Relaxed surfaces of La2O3 (R-3c)

Miller indices refer to the conventional cell with roughly a = 6.2 Å, c = 15.8 Å. A slab's termination, or an adsorbate's site, needn't be the most stable one. Unless it was free, the lattice is the bulk crystal's, which may come from another functional.

A (01-12) slab (12 La and 18 O atoms), relaxed in r2SCAN:
30
Lattice="6.2509 0 0 0 6.3373 0 0 0 27.0816" pbc="T T F"
O 2.135 0.802 8.013
O 0.991 3.971 8.013
La 0.104 1.813 8.144
La 3.021 4.982 8.144
O 4.899 0.084 9.027
O 4.477 3.252 9.027
La 3.16 1.531 10.054
La 6.216 4.699 10.054
O 0.829 2.198 10.349
O 2.296 5.367 10.349
O 4.023 0.996 12.246
O 5.353 4.164 12.246
La 6.246 1.855 12.546
La 3.13 5.023 12.546
O 1.342 0.129 13.541
O 1.784 3.297 13.541
La 3.13 1.572 14.536
La 6.246 4.74 14.536
O 5.353 2.431 14.835
O 4.023 5.599 14.835
O 2.296 1.228 16.733
O 0.829 4.397 16.733
La 6.216 1.896 17.027
La 3.16 5.064 17.027
O 4.899 0.174 18.054
O 4.477 3.342 18.054
La 3.021 1.613 18.937
La 0.104 4.782 18.937
O 0.991 2.624 19.069
O 2.135 5.793 19.069

A (0001) slab (12 La and 18 O atoms), relaxed in r2SCAN:
30
Lattice="6.2509 0 0 -3.1254 5.4134 0 0 0 30.3539" pbc="T T F"
La 0 0 7.981
O 2.014 0.107 8.794
O 5.151 1.691 8.794
O 2.211 3.616 8.794
La 0 3.609 9.709
La 3.125 1.804 10.266
O 0.994 2.084 11.366
O -1.818 3.511 11.366
O 0.824 5.232 11.366
La 0 0 12.17
La 0 3.609 13.142
O -0.838 1.538 13.933
O 2.213 3.919 13.933
O -1.375 5.371 13.933
La 3.125 1.804 14.645
La 0 0 15.709
O 3.964 0.267 16.421
O 1.375 1.847 16.421
O 4.038 3.299 16.421
La 0 3.609 17.212
La 3.125 1.804 18.184
O -0.824 1.986 18.988
O 1.818 3.707 18.988
O -0.994 5.134 18.988
La 0 0 20.088
La 0 3.609 20.645
O 4.225 0.114 21.559
O 1.112 1.698 21.559
O 4.04 3.602 21.559
La 3.125 1.804 22.373

A (10-14) slab (32 La and 48 O atoms), relaxed in r2SCAN:
80
Lattice="10.8769 0 0 3.6924 10.2311 0 0 0 28.3123" pbc="T T F"
O 2.104 3.076 8.388
O 2.406 6.667 8.484
O 9.877 7.449 8.839
O 9.81 0.271 8.944
O 6.039 5.275 8.874
O 3.882 1.05 8.993
La 1.445 0.95 9.164
La 4.518 3.27 9.205
La 12.132 8.474 9.2
La 8.307 5.809 9.347
La 12.091 4.785 9.402
La 4.484 6.904 9.637
La 8.36 1.843 9.69
La 8.423 9.341 9.726
O 9.531 3.928 9.827
O 5.875 8.93 9.962
O 10.623 10.152 10.142
O 3.344 4.777 10.428
O 6.217 2.779 10.92
O 1.142 2.184 11.049
O 8.148 7.195 11.146
O 13.477 7.908 11.1
O 11.476 5.392 11.794
O 8.866 1.46 11.884
O 5.147 6.446 11.98
O 8.016 10.217 12
La 6.512 0.792 12.437
La 10.299 3.36 12.362
La 6.453 8.347 12.453
La 2.851 5.867 12.583
La 2.79 1.842 12.724
La 6.315 4.459 12.682
La 13.665 9.643 12.705
La 9.943 7.011 12.761
O 3.969 3.87 13.33
O 8.661 4.866 13.266
O 11.197 9.032 13.333
O 5.048 10.085 13.309
O 11.813 2.803 14.108
O 6.449 2.383 14.204
O 3.01 7.663 14.159
O 8.067 7.754 14.153
O 9.601 0.32 15.046
O 3.415 1.316 14.982
O 6.029 5.332 15.003
O 10.757 6.385 14.979
La 1.069 0.726 15.63
La 4.595 3.344 15.588
La 8.289 5.774 15.607
La 12.011 8.406 15.552
La 8.226 9.55 15.729
La 11.75 4.393 15.875
La 4.624 7.07 15.859
La 7.963 1.826 15.95
O 3.061 5.2 16.312
O 5.93 8.971 16.332
O 9.396 3.726 16.428
O 10.478 10.025 16.518
O 8.477 7.509 17.212
O 13.806 8.221 17.166
O 6.243 3.002 17.264
O 1.168 2.406 17.393
O 4.041 0.409 17.884
O 11.331 5.265 18.171
O 5.202 6.487 18.35
O 8.731 1.258 18.486
La 9.901 3.343 18.623
La 2.654 6.076 18.587
La 6.593 8.513 18.675
La 6.17 0.401 18.91
La 13.647 9.608 18.965
La 2.867 1.916 19.107
La 5.939 4.235 19.149
La 9.822 6.943 19.112
O 3.503 4.136 19.319
O 8.451 4.915 19.368
O 5.038 10.142 19.438
O 12.077 7.968 19.473
O 8.671 8.749 19.828
O 5.28 2.11 19.924

A (10-10) slab (24 La and 36 O atoms), relaxed in r2SCAN:
60
Lattice="6.2509 0 0 0 15.628 0 0 0 25.179" pbc="T T F"
O 1.559 1.08 8.054
O 5.144 4.888 8.093
O 4.692 8.894 8.054
O 1.107 12.702 8.093
La 0.257 3.023 8.282
La 6.132 7.022 8.253
La 5.994 10.837 8.282
La 0.119 14.836 8.253
O 2.108 6.616 8.664
O 4.143 14.43 8.664
O 5.246 1.622 9.523
O 1.005 9.436 9.523
La 3.101 0.624 9.786
La 3.408 4.962 9.812
La 3.15 8.438 9.786
La 2.843 12.776 9.812
O 1.292 3.721 10.128
O 4.959 11.535 10.128
O 5.08 6.82 10.233
O 1.171 14.634 10.233
O 2.435 6.483 11.506
O 3.816 14.297 11.506
O 4.598 3.925 11.661
O 1.653 11.739 11.661
La 6.238 2.054 11.785
La 0.258 5.6 11.788
La 0.013 9.868 11.785
La 5.993 13.414 11.788
O 2.272 1.424 11.958
O 3.979 9.238 11.958
O 0.853 3.785 13.221
O 5.398 11.599 13.221
La 3.138 3.155 13.394
La 3.383 7.423 13.391
La 3.113 10.969 13.394
La 2.868 15.237 13.391
O 4.778 1.285 13.518
O 1.473 9.099 13.518
O 5.56 6.541 13.673
O 0.691 14.355 13.673
O 1.954 6.203 14.946
O 4.297 14.017 14.946
O 1.833 1.488 15.051
O 4.418 9.302 15.051
La 5.968 0.247 15.367
La 0.024 4.586 15.393
La 0.283 8.061 15.367
La 6.227 12.4 15.393
O 4.131 3.587 15.656
O 2.12 11.401 15.656
O 5.233 6.408 16.515
O 1.018 14.222 16.515
La 2.868 2.186 16.897
La 3.007 6.001 16.926
La 3.383 10 16.897
La 3.244 13.815 16.926
O 4.232 0.321 17.086
O 1.566 4.129 17.125
O 2.019 8.135 17.086
O 4.685 11.943 17.125
